Relaxed structures from a DFT study of Ru substituting for Sc at the Σ5 (310)[001] symmetric tilt grain boundary in L12 Al3Sc

They can include metastable forms and reference structures, such as a clean host or a free molecule. Learned potentials proposed many of the starting structures, and made any amorphous part.

A periodic cell (Al81RuSc26), relaxed in r2SCAN:
108
Lattice="12.2598 0 0 0 12.2598 0 0 0 12.2598" pbc="T T T"
Al 12.193 1.874 1.925
Al 10.249 12.189 1.926
Al 3.997 1.955 2.006
Al 8.131 1.969 1.999
Al 1.963 3.982 1.999
Al 6.064 4.018 2.013
Al 10.156 3.994 1.998
Al 4.02 6.055 2.019
Al 8.108 6.061 2.013
Al 12.194 6.055 2.014
Al 1.975 8.112 2.014
Al 6.071 8.105 2.019
Al 10.171 8.128 2.006
Al 4.014 10.149 2.014
Al 8.143 10.162 1.999
Al 12.217 10.197 1.969
Al 1.927 12.167 1.967
Al 6.069 12.192 2.014
Al 1.97 1.955 4.035
Al 10.166 1.959 4.018
Sc 4.009 3.998 4.047
Sc 8.121 4.006 4.05
Sc 12.196 4.011 4.042
Al 6.066 6.06 4.05
Sc 8.128 8.116 4.047
Al 10.17 10.155 4.034
Sc 8.115 12.188 4.041
Al 6.067 1.97 4.056
Al 1.981 6.054 4.057
Al 10.154 6.059 4.056
Sc 4.014 8.11 4.053
Sc 12.201 8.097 4.065
Al 1.976 10.149 4.052
Al 6.07 10.144 4.059
Sc 4.028 12.185 4.065
Sc 12.201 12.182 4.091
Al 4.021 1.97 6.102
Al 8.098 1.972 6.091
Al 12.189 1.981 6.084
Al 1.974 4.019 6.098
Al 6.06 4.012 6.095
Al 10.152 4.027 6.091
Al 4.015 6.062 6.102
Al 8.112 6.066 6.095
Al 12.199 6.064 6.099
Al 1.98 8.105 6.109
Al 6.065 8.112 6.102
Al 10.154 8.107 6.103
Al 4.023 10.146 6.108
Al 12.194 10.148 6.106
Al 8.105 10.15 6.098
Al 1.978 12.192 6.104
Al 6.063 12.186 6.099
Al 10.145 12.195 6.085
Al 6.056 1.972 8.135
Al 10.139 1.987 8.129
Sc 8.098 4.029 8.136
Sc 12.19 4.027 8.134
Al 1.975 6.066 8.143
Al 10.154 6.071 8.137
Al 6.06 10.152 8.142
Sc 8.1 12.195 8.136
Sc 12.185 12.202 8.118
Al 1.965 1.975 8.158
Sc 4.016 4.01 8.154
Al 6.06 6.067 8.15
Sc 4.009 8.116 8.166
Sc 8.117 8.111 8.155
Sc 12.196 8.125 8.151
Al 1.962 10.164 8.181
Al 10.151 10.161 8.159
Sc 4.002 12.19 8.15
Al 3.982 1.961 10.202
Al 8.098 1.984 10.178
Al 12.168 2.006 10.156
Al 1.966 4.003 10.188
Al 6.057 4.028 10.19
Al 10.143 4.028 10.177
Al 4.021 6.061 10.192
Al 8.099 6.07 10.19
Al 12.19 6.077 10.179
Al 1.968 8.133 10.209
Al 6.064 8.104 10.192
Al 10.165 8.142 10.203
Al 3.993 10.158 10.209
Al 8.125 10.161 10.189
Al 6.049 12.195 10.18
Al 10.124 12.221 10.16
Al 12.189 10.23 10.277
Al 1.899 12.198 10.274
Ru 11.936 0.205 11.871
Al 1.899 1.883 12.225
Al 6.052 1.981 12.226
Al 10.144 1.978 12.2
Sc 4.005 4.012 12.234
Sc 8.105 4.022 12.226
Sc 12.187 4.045 12.221
Al 1.979 6.059 12.23
Al 6.063 6.063 12.238
Al 10.145 6.074 12.225
Sc 4.027 8.099 12.239
Sc 8.113 8.121 12.234
Sc 12.201 8.07 12.241
Al 6.067 10.148 12.23
Al 10.244 10.229 12.23
Sc 4.056 12.184 12.24
Sc 8.078 12.197 12.222
Al 1.92 10.206 12.258

A periodic cell (Al132RuSc43), relaxed in r2SCAN with the first 24 atoms held:
176
Lattice="8.1732 0 0 4.0866 12.923 0 0 0 29.1493" pbc="T T T"
Al 3.065 8.679 0.652
Al 7.152 8.679 0.652
Al 3.065 2.18 0.864
Al 7.152 2.18 0.864
Al 1.022 0.281 1.239
Al 5.108 0.281 1.239
Al 5.108 6.674 1.205
Al 9.195 6.674 1.205
Al 3.065 4.714 1.862
Al 7.152 4.714 1.862
Sc 7.152 11.267 1.947
Sc 11.238 11.267 1.947
Al 3.065 8.885 27.265
Al 7.152 8.885 27.265
Al 3.065 2.257 27.366
Al 7.152 2.257 27.366
Sc 5.108 10.694 28.375
Sc 9.195 10.694 28.375
Al 7.152 12.734 28.604
Al 11.238 12.734 28.604
Sc 5.108 3.984 28.725
Sc 9.195 3.984 28.725
Al 3.065 6.12 28.768
Al 7.152 6.12 28.768
Al 5.109 9.309 2.435
Al 9.194 9.309 2.436
Al 1.022 2.918 2.502
Al 5.108 2.919 2.501
Sc 3.065 7.356 3.225
Sc 7.153 7.354 3.222
Al 3.066 0.911 3.259
Al 7.153 0.915 3.254
Al 5.11 5.427 3.855
Al 9.194 5.427 3.855
Al 5.11 11.897 3.854
Al 9.192 11.896 3.855
Sc 3.066 3.517 4.53
Sc 7.153 3.511 4.529
Al 7.151 9.937 4.495
Al 11.238 9.941 4.498
Al 1.026 1.554 5.146
Al 5.106 1.555 5.147
Al 5.11 8.007 5.162
Al 9.193 8.008 5.162
Al 3.065 6.074 5.829
Al 7.15 6.074 5.824
Sc 7.151 12.516 5.81
Sc 11.238 12.532 5.779
Al 5.107 4.146 6.467
Al 9.196 4.146 6.467
Al 5.097 10.576 6.452
Al 9.205 10.576 6.453
Al 3.065 2.192 7.093
Al 7.151 2.196 7.088
Sc 3.064 8.637 7.121
Sc 7.15 8.641 7.121
Al 1.019 0.246 7.718
Al 5.109 0.247 7.719
Al 5.103 6.716 7.762
Al 9.2 6.717 7.763
Sc 3.064 4.761 8.426
Sc 7.15 4.781 8.43
Al 7.15 11.211 8.382
Al 11.236 11.197 8.431
Al 1.024 2.826 9.051
Al 5.103 2.826 9.052
Al 5.04 9.28 9.127
Al 9.26 9.281 9.126
Sc 3.062 0.881 9.637
Sc 7.149 0.898 9.607
Al 7.149 7.338 9.767
Al 3.064 7.406 9.829
Al 5.101 11.86 10.258
Al 9.196 11.861 10.259
Al 5.096 5.428 10.369
Al 9.202 5.428 10.369
Sc 7.149 9.925 10.925
Al 3.062 3.39 11.01
Al 7.148 3.386 11.001
Al 1.035 1.452 11.629
Al 5.091 1.452 11.631
Al 5.096 7.978 11.725
Al 9.202 7.978 11.726
Al 11.235 12.52 12.016
Al 7.15 12.397 12.348
Sc 3.063 5.922 12.398
Sc 7.148 5.908 12.365
Al 5.103 3.955 12.682
Al 9.193 3.957 12.683
Al 5.002 10.564 12.66
Al 9.298 10.563 12.66
Sc 3.062 2.113 13.78
Sc 7.148 2.194 13.827
Al 0.956 0.122 14.069
Al 5.171 0.122 14.068
Sc 3.064 8.724 14.108
Sc 7.148 8.843 14.063
Ru 11.236 11.35 14.121
Al 5.13 6.723 14.165
Al 9.171 6.722 14.164
Al 5.121 4.231 15.214
Al 9.187 4.229 15.215
Al 5.135 10.639 15.38
Al 9.164 10.637 15.379
Al 3.065 6.208 15.762
Al 7.152 6.239 15.784
Al 7.153 12.643 15.789
Al 11.238 12.838 16.031
Al 5.114 8.155 16.398
Al 9.189 8.155 16.398
Sc 1.074 1.727 16.552
Sc 5.056 1.728 16.552
Al 7.152 3.623 17.02
Al 3.066 3.653 17.029
Al 7.149 9.999 17.029
Al 11.236 10.043 16.985
Sc 5.114 5.569 17.792
Sc 9.191 5.569 17.791
Al 5.118 12.05 17.793
Al 9.183 12.051 17.791
Al 3.065 1.028 18.444
Al 3.064 7.501 18.391
Al 7.152 7.509 18.406
Al 7.152 1.086 18.469
Sc 5.092 9.433 19.05
Sc 9.209 9.434 19.05
Al 1.022 2.998 19.087
Al 5.111 2.999 19.088
Al 3.065 4.94 19.731
Al 7.151 4.926 19.732
Al 7.15 11.371 19.702
Al 11.237 11.392 19.698
Sc 1.027 0.395 20.372
Sc 5.104 0.395 20.372
Al 5.106 6.868 20.377
Al 9.198 6.868 20.376
Al 3.065 2.343 21.025
Al 7.151 2.344 21.035
Al 3.065 8.794 21.015
Al 7.151 8.794 21.013
Sc 5.108 4.287 21.69
Sc 9.197 4.286 21.691
Al 5.106 10.727 21.662
Al 9.196 10.727 21.662
Al 3.066 6.223 22.312
Al 7.152 6.224 22.308
Al 7.152 12.659 22.305
Al 11.238 12.661 22.301
Al 5.107 1.69 22.95
Al 1.022 1.689 22.95
Sc 5.109 8.153 22.986
Sc 9.196 8.153 22.986
Al 3.066 3.641 23.623
Al 7.151 3.643 23.623
Al 7.152 10.088 23.627
Al 11.239 10.088 23.629
Sc 5.109 12.036 24.243
Sc 9.194 12.036 24.244
Al 5.108 5.577 24.316
Al 9.196 5.577 24.316
Al 3.066 1.03 24.878
Al 7.153 1.031 24.876
Al 3.067 7.471 24.933
Al 7.153 7.471 24.932
Sc 1.021 2.973 25.489
Sc 5.109 2.974 25.489
Al 5.109 9.491 25.585
Al 9.194 9.49 25.585
Al 7.151 11.405 26.224
Al 11.238 11.405 26.223
Al 3.065 4.868 26.338
Al 7.152 4.867 26.34
Al 1.021 0.448 26.895
Al 5.108 0.448 26.895
Sc 5.109 6.904 26.94
Sc 9.195 6.904 26.94

A periodic cell (Al132RuSc43), relaxed in r2SCAN with the first 24 atoms held:
176
Lattice="8.1732 0 0 4.0866 12.923 0 0 0 29.1493" pbc="T T T"
Al 3.065 8.679 0.652
Al 7.152 8.679 0.652
Al 3.065 2.18 0.864
Al 7.152 2.18 0.864
Al 1.022 0.281 1.239
Al 5.108 0.281 1.239
Al 5.108 6.674 1.205
Al 9.195 6.674 1.205
Al 3.065 4.714 1.862
Al 7.152 4.714 1.862
Sc 7.152 11.267 1.947
Sc 11.238 11.267 1.947
Al 3.065 8.885 27.265
Al 7.152 8.885 27.265
Al 3.065 2.257 27.366
Al 7.152 2.257 27.366
Sc 5.108 10.694 28.375
Sc 9.195 10.694 28.375
Al 7.152 12.734 28.604
Al 11.238 12.734 28.604
Sc 5.108 3.984 28.725
Sc 9.195 3.984 28.725
Al 3.065 6.12 28.768
Al 7.152 6.12 28.768
Al 5.108 9.312 2.435
Al 9.195 9.313 2.436
Al 1.022 2.918 2.509
Al 5.109 2.919 2.509
Sc 3.065 7.358 3.222
Sc 7.152 7.358 3.222
Al 3.064 0.922 3.262
Al 7.152 0.922 3.262
Al 5.108 5.43 3.859
Al 9.195 5.429 3.858
Al 5.107 11.911 3.858
Al 9.194 11.91 3.859
Sc 3.066 3.518 4.549
Sc 7.151 3.518 4.549
Al 7.151 9.953 4.496
Al 11.237 9.953 4.496
Al 1.022 1.566 5.168
Al 5.108 1.566 5.169
Al 5.108 8.018 5.154
Al 9.194 8.017 5.157
Al 3.064 6.082 5.825
Al 7.15 6.082 5.825
Sc 7.15 12.546 5.804
Sc 11.237 12.546 5.804
Al 5.107 10.602 6.45
Al 9.194 10.602 6.449
Al 9.194 4.148 6.484
Al 5.107 4.15 6.485
Al 3.066 2.201 7.131
Al 7.148 2.201 7.13
Sc 3.063 8.663 7.115
Sc 7.15 8.662 7.116
Al 1.02 0.273 7.76
Al 5.106 0.27 7.76
Al 5.107 6.723 7.751
Al 9.193 6.722 7.754
Sc 3.062 4.781 8.441
Sc 7.149 4.782 8.441
Al 7.148 11.249 8.393
Al 11.238 11.249 8.392
Al 1.019 2.84 9.084
Al 5.106 2.841 9.095
Al 5.106 9.295 9.058
Al 9.193 9.295 9.062
Sc 3.059 0.894 9.717
Sc 7.153 0.893 9.718
Al 3.064 7.365 9.741
Al 7.149 7.365 9.742
Al 5.106 11.9 10.344
Al 9.193 11.898 10.332
Al 5.105 5.461 10.365
Al 9.192 5.461 10.37
Sc 7.152 9.956 10.937
Sc 11.233 9.956 10.936
Al 3.046 3.439 11.046
Al 7.166 3.439 11.047
Al 1.02 1.528 11.705
Al 5.107 1.504 11.7
Al 5.105 8.052 11.771
Al 9.192 8.053 11.777
Sc 3.069 6.026 12.339
Sc 7.144 6.026 12.339
Al 7.147 12.471 12.371
Al 11.238 12.472 12.37
Al 5.106 4.037 12.707
Al 9.193 4.065 12.773
Al 5.106 10.63 12.803
Al 9.194 10.662 12.834
Sc 3.073 2.224 13.819
Sc 7.14 2.224 13.823
Al 1.02 0.231 14.134
Al 5.105 0.172 14.115
Sc 3.058 8.84 14.133
Sc 7.156 8.841 14.135
Al 5.107 6.699 14.222
Al 9.194 6.692 14.173
Al 9.197 3.993 15.312
Al 5.109 4.154 15.26
Al 5.106 10.723 15.404
Al 9.196 10.661 15.455
Al 3.04 6.149 15.785
Al 7.176 6.148 15.785
Al 7.053 12.798 15.882
Al 11.336 12.795 15.881
Al 9.196 8.129 16.417
Al 5.109 8.183 16.422
Sc 5.109 1.661 16.543
Ru 1.026 1.76 16.889
Al 3.032 3.529 17.018
Al 7.187 3.527 17.018
Al 7.133 10.029 17.026
Al 11.255 10.028 17.027
Sc 5.109 5.533 17.789
Sc 9.195 5.541 17.794
Al 9.196 12.032 17.767
Al 5.11 12.103 17.751
Al 3.03 1.046 18.404
Al 7.191 1.045 18.404
Al 3.066 7.487 18.386
Al 7.153 7.487 18.387
Sc 9.195 9.437 19.049
Al 1.023 2.981 19.091
Al 5.111 2.964 19.059
Sc 5.109 9.415 19.075
Al 3.061 4.903 19.712
Al 7.157 4.903 19.713
Al 7.144 11.374 19.677
Al 11.247 11.375 19.678
Sc 5.11 0.375 20.338
Sc 1.025 0.378 20.369
Al 5.11 6.846 20.363
Al 9.195 6.851 20.366
Al 3.062 2.325 21.009
Al 7.156 2.326 21.009
Al 3.064 8.781 21.011
Al 7.154 8.782 21.01
Sc 5.109 4.267 21.658
Sc 9.197 4.271 21.681
Al 5.11 10.723 21.657
Al 9.196 10.722 21.654
Al 3.064 6.207 22.301
Al 7.154 6.207 22.301
Al 7.153 12.652 22.293
Al 11.241 12.652 22.293
Al 1.023 1.676 22.942
Al 5.109 1.675 22.93
Sc 5.109 8.141 22.975
Sc 9.196 8.141 22.979
Al 3.066 3.629 23.61
Al 7.153 3.629 23.609
Al 7.154 10.077 23.623
Al 11.239 10.078 23.622
Sc 5.109 12.026 24.238
Sc 9.196 12.029 24.233
Al 5.109 5.566 24.307
Al 9.196 5.568 24.309
Al 3.066 1.024 24.869
Al 7.153 1.024 24.868
Al 3.067 7.46 24.928
Al 7.153 7.461 24.928
Sc 1.022 2.966 25.481
Sc 5.109 2.964 25.478
Al 5.109 9.483 25.58
Al 9.195 9.484 25.581
Al 7.152 11.4 26.219
Al 11.239 11.4 26.218
Al 3.065 4.861 26.335
Al 7.151 4.861 26.336
Al 1.022 0.443 26.89
Al 5.108 0.445 26.889
Sc 5.108 6.898 26.936
Sc 9.195 6.898 26.932

A periodic cell (Al132RuSc43), relaxed in r2SCAN with the first 24 atoms held:
176
Lattice="8.1732 0 0 4.0866 12.923 0 0 0 29.1493" pbc="T T T"
Al 3.065 8.679 0.652
Al 7.152 8.679 0.652
Al 3.065 2.18 0.864
Al 7.152 2.18 0.864
Al 1.022 0.281 1.239
Al 5.108 0.281 1.239
Al 5.108 6.674 1.205
Al 9.195 6.674 1.205
Al 3.065 4.714 1.862
Al 7.152 4.714 1.862
Sc 7.152 11.267 1.947
Sc 11.238 11.267 1.947
Al 3.065 8.885 27.265
Al 7.152 8.885 27.265
Al 3.065 2.257 27.366
Al 7.152 2.257 27.366
Sc 5.108 10.694 28.375
Sc 9.195 10.694 28.375
Al 7.152 12.734 28.604
Al 11.238 12.734 28.604
Sc 5.108 3.984 28.725
Sc 9.195 3.984 28.725
Al 3.065 6.12 28.768
Al 7.152 6.12 28.768
Al 5.108 9.318 2.43
Al 9.195 9.318 2.431
Al 1.022 2.922 2.502
Al 5.108 2.923 2.502
Sc 3.065 7.368 3.212
Sc 7.152 7.368 3.214
Al 3.065 0.927 3.256
Al 7.151 0.927 3.256
Al 5.107 5.438 3.847
Al 9.194 5.437 3.846
Al 5.108 11.921 3.852
Al 9.194 11.921 3.852
Sc 3.064 3.525 4.536
Sc 7.152 3.526 4.535
Al 7.15 9.966 4.489
Al 11.237 9.967 4.485
Al 5.109 8.032 5.139
Al 9.194 8.033 5.139
Al 1.021 1.577 5.156
Al 5.108 1.578 5.157
Al 3.064 6.097 5.797
Al 7.15 6.096 5.809
Sc 7.15 12.563 5.796
Sc 11.237 12.566 5.794
Al 5.108 10.625 6.44
Al 9.194 10.624 6.439
Al 5.109 4.163 6.46
Al 9.193 4.164 6.46
Al 3.064 2.224 7.114
Al 7.149 2.225 7.124
Sc 3.063 8.689 7.085
Sc 7.15 8.684 7.104
Al 5.113 6.746 7.72
Al 9.186 6.745 7.72
Al 1.019 0.298 7.753
Al 5.108 0.299 7.753
Sc 3.062 4.806 8.383
Sc 7.149 4.801 8.42
Al 7.15 11.273 8.385
Al 11.236 11.289 8.372
Al 5.107 9.323 9.032
Al 9.191 9.325 9.031
Al 1.014 2.881 9.086
Al 5.11 2.881 9.086
Al 3.062 7.413 9.636
Sc 3.063 0.93 9.691
Sc 7.149 0.948 9.724
Al 7.149 7.369 9.73
Al 5.101 5.505 10.331
Al 9.191 5.502 10.326
Al 5.112 11.929 10.322
Al 9.187 11.929 10.321
Sc 7.15 9.948 10.916
Sc 11.236 9.993 10.886
Al 3.063 3.533 11.007
Al 7.148 3.515 11.079
Al 1.045 1.61 11.693
Al 5.083 1.612 11.694
Ru 3.052 6.125 11.73
Al 5.021 8.018 11.738
Al 9.274 8.021 11.735
Al 7.149 12.486 12.327
Al 11.237 12.485 12.339
Sc 7.152 6.072 12.363
Al 4.935 4.22 12.729
Al 9.362 4.217 12.729
Al 5.103 10.646 12.793
Al 9.196 10.646 12.793
Sc 7.151 2.244 13.824
Sc 3.064 2.186 13.864
Al 1.014 0.176 14.04
Al 5.113 0.175 14.039
Al 4.847 6.621 14.024
Al 9.461 6.618 14.019
Sc 7.149 8.782 14.103
Sc 3.064 8.905 14.134
Al 5.076 4.192 15.286
Al 9.23 4.191 15.286
Al 5.116 10.654 15.436
Al 9.185 10.655 15.435
Al 7.154 6.24 15.705
Al 7.152 12.607 15.815
Al 11.238 12.601 15.821
Al 3.066 6.222 15.928
Al 5.131 8.102 16.371
Al 9.176 8.102 16.37
Sc 1.015 1.618 16.542
Sc 5.116 1.617 16.542
Al 7.152 3.606 16.97
Al 3.066 3.559 17.071
Al 7.151 9.95 17.064
Al 11.237 9.93 17.051
Sc 5.121 5.528 17.836
Sc 9.183 5.528 17.836
Al 5.107 11.96 17.818
Al 9.197 11.96 17.818
Al 3.066 0.975 18.436
Al 7.153 0.981 18.433
Al 3.066 7.458 18.431
Al 7.153 7.453 18.419
Al 1.023 2.936 19.085
Al 5.11 2.937 19.083
Sc 5.109 9.378 19.101
Sc 9.193 9.378 19.101
Al 3.066 4.877 19.744
Al 7.152 4.88 19.742
Al 7.151 11.325 19.724
Al 11.238 11.322 19.724
Sc 1.021 0.344 20.363
Sc 5.112 0.345 20.363
Al 5.111 6.82 20.397
Al 9.194 6.821 20.397
Al 3.065 2.296 21.019
Al 7.152 2.299 21.02
Al 7.152 8.748 21.039
Al 3.065 8.759 21.046
Sc 5.111 4.246 21.693
Sc 9.194 4.246 21.693
Al 5.111 10.694 21.681
Al 9.194 10.695 21.681
Al 3.066 6.183 22.326
Al 7.152 6.184 22.331
Al 7.153 12.632 22.309
Al 11.239 12.629 22.307
Al 1.023 1.658 22.948
Al 5.109 1.658 22.948
Sc 5.109 8.122 22.999
Sc 9.196 8.122 22.998
Al 3.066 3.613 23.623
Al 7.152 3.614 23.624
Al 7.153 10.062 23.643
Al 11.24 10.062 23.641
Sc 5.109 12.016 24.25
Sc 9.196 12.016 24.25
Al 5.11 5.551 24.323
Al 9.194 5.552 24.322
Al 3.066 1.011 24.881
Al 7.153 1.011 24.881
Al 3.067 7.448 24.942
Al 7.153 7.449 24.941
Sc 1.022 2.955 25.486
Sc 5.109 2.955 25.486
Al 5.108 9.476 25.59
Al 9.195 9.476 25.59
Al 7.151 11.396 26.227
Al 11.237 11.396 26.226
Al 3.065 4.853 26.343
Al 7.152 4.854 26.343
Al 1.022 0.441 26.898
Al 5.108 0.44 26.898
Sc 5.107 6.895 26.943
Sc 9.196 6.895 26.943

A periodic cell (Al132RuSc43), relaxed in r2SCAN with the first 24 atoms held:
176
Lattice="8.1732 0 0 4.0866 12.923 0 0 0 29.1493" pbc="T T T"
Al 3.065 8.679 0.652
Al 7.152 8.679 0.652
Al 3.065 2.18 0.864
Al 7.152 2.18 0.864
Al 1.022 0.281 1.239
Al 5.108 0.281 1.239
Al 5.108 6.674 1.205
Al 9.195 6.674 1.205
Al 3.065 4.714 1.862
Al 7.152 4.714 1.862
Sc 7.152 11.267 1.947
Sc 11.238 11.267 1.947
Al 3.065 8.885 27.265
Al 7.152 8.885 27.265
Al 3.065 2.257 27.366
Al 7.152 2.257 27.366
Sc 5.108 10.694 28.375
Sc 9.195 10.694 28.375
Al 7.152 12.734 28.604
Al 11.238 12.734 28.604
Sc 5.108 3.984 28.725
Sc 9.195 3.984 28.725
Al 3.065 6.12 28.768
Al 7.152 6.12 28.768
Al 5.108 9.302 2.433
Al 9.195 9.301 2.432
Al 1.023 2.908 2.503
Al 5.109 2.908 2.503
Sc 3.065 7.338 3.217
Sc 7.152 7.339 3.219
Al 3.066 0.906 3.256
Al 7.153 0.905 3.256
Al 5.107 5.409 3.855
Al 9.196 5.408 3.855
Al 5.109 11.886 3.851
Al 9.194 11.886 3.851
Sc 3.066 3.491 4.537
Sc 7.152 3.492 4.537
Al 7.151 9.922 4.487
Al 11.238 9.921 4.489
Al 5.106 7.982 5.149
Al 9.196 7.982 5.149
Al 1.024 1.535 5.155
Al 5.107 1.535 5.155
Al 3.064 6.044 5.821
Al 7.151 6.045 5.819
Sc 7.151 12.505 5.791
Sc 11.238 12.509 5.785
Al 5.107 10.553 6.433
Al 9.196 10.553 6.433
Al 5.106 4.11 6.473
Al 9.198 4.109 6.472
Al 3.064 2.158 7.111
Al 7.152 2.161 7.106
Sc 3.063 8.602 7.121
Sc 7.151 8.607 7.102
Al 1.024 0.216 7.731
Al 5.105 0.216 7.731
Al 5.111 6.669 7.754
Al 9.191 6.668 7.754
Sc 3.063 4.729 8.437
Sc 7.15 4.729 8.418
Al 7.15 11.183 8.378
Al 11.237 11.191 8.356
Al 5.111 9.237 9.037
Al 9.189 9.237 9.037
Al 1.02 2.786 9.071
Al 5.107 2.786 9.072
Sc 3.064 0.829 9.669
Sc 7.15 0.836 9.653
Al 3.063 7.288 9.78
Al 7.15 7.289 9.772
Al 5.119 11.83 10.303
Al 9.181 11.83 10.305
Al 5.119 5.388 10.384
Al 9.18 5.387 10.383
Sc 11.237 9.894 10.898
Al 3.063 3.35 11.019
Al 7.149 3.379 11.015
Sc 7.149 9.893 10.956
Al 1.035 1.424 11.669
Al 5.093 1.423 11.67
Al 5.126 7.948 11.694
Al 9.175 7.947 11.693
Al 11.236 12.511 12.137
Sc 3.063 5.911 12.415
Al 7.151 12.368 12.404
Sc 7.15 5.933 12.481
Al 5.097 3.923 12.674
Al 9.202 3.924 12.674
Al 5.053 10.504 12.814
Al 9.248 10.503 12.815
Sc 3.063 2.113 13.822
Sc 7.149 2.207 13.836
Al 0.933 0.097 14.119
Al 5.196 0.095 14.118
Al 5.03 6.943 14.209
Al 9.272 6.944 14.208
Sc 7.149 8.902 14.154
Ru 11.238 11.251 14.21
Al 5.127 4.33 15.173
Al 9.181 4.33 15.174
Al 9.167 10.611 15.45
Al 5.133 10.615 15.452
Al 7.152 6.237 15.721
Al 3.064 6.233 15.781
Al 7.153 12.673 15.815
Al 11.237 12.863 16.019
Sc 1.067 1.776 16.539
Sc 5.062 1.778 16.538
Al 5.219 8.184 16.491
Al 9.085 8.183 16.491
Al 3.065 3.693 17.012
Al 7.151 3.676 17.008
Al 11.237 10.146 17.025
Al 7.151 10.097 17.099
Sc 5.105 5.602 17.792
Sc 9.198 5.602 17.792
Al 5.111 12.115 17.816
Al 9.189 12.116 17.814
Al 3.065 1.077 18.449
Al 7.152 7.539 18.422
Al 3.065 7.561 18.374
Al 7.152 1.126 18.467
Al 1.02 3.038 19.082
Al 5.111 3.04 19.082
Sc 5.089 9.488 19.066
Sc 9.212 9.489 19.066
Al 3.065 4.968 19.726
Al 7.151 4.966 19.726
Al 7.15 11.423 19.725
Al 11.237 11.449 19.694
Sc 1.026 0.442 20.386
Sc 5.104 0.442 20.385
Al 5.103 6.905 20.378
Al 9.202 6.905 20.378
Al 3.064 2.383 21.024
Al 7.151 2.382 21.035
Al 3.065 8.843 21.023
Al 7.152 8.829 21.015
Sc 5.107 4.321 21.686
Sc 9.197 4.321 21.687
Al 5.106 10.766 21.67
Al 9.197 10.766 21.67
Al 3.065 6.253 22.311
Al 7.152 6.254 22.309
Al 7.152 12.695 22.314
Al 11.238 12.695 22.309
Al 1.025 1.721 22.955
Al 5.105 1.722 22.954
Sc 5.107 8.182 22.983
Sc 9.197 8.182 22.983
Al 3.065 3.669 23.625
Al 7.152 3.67 23.623
Al 7.152 10.114 23.63
Al 11.239 10.113 23.634
Sc 5.108 12.06 24.249
Sc 9.196 12.06 24.249
Al 5.109 5.599 24.314
Al 9.194 5.599 24.314
Al 3.066 1.05 24.88
Al 7.152 1.051 24.877
Al 3.067 7.487 24.931
Al 7.153 7.489 24.929
Sc 1.021 2.991 25.492
Sc 5.109 2.991 25.492
Al 5.109 9.504 25.586
Al 9.195 9.504 25.586
Al 7.151 11.414 26.224
Al 11.238 11.415 26.224
Al 3.065 4.878 26.339
Al 7.152 4.878 26.339
Al 1.022 0.457 26.899
Al 5.108 0.457 26.898
Sc 5.109 6.911 26.939
Sc 9.194 6.911 26.939
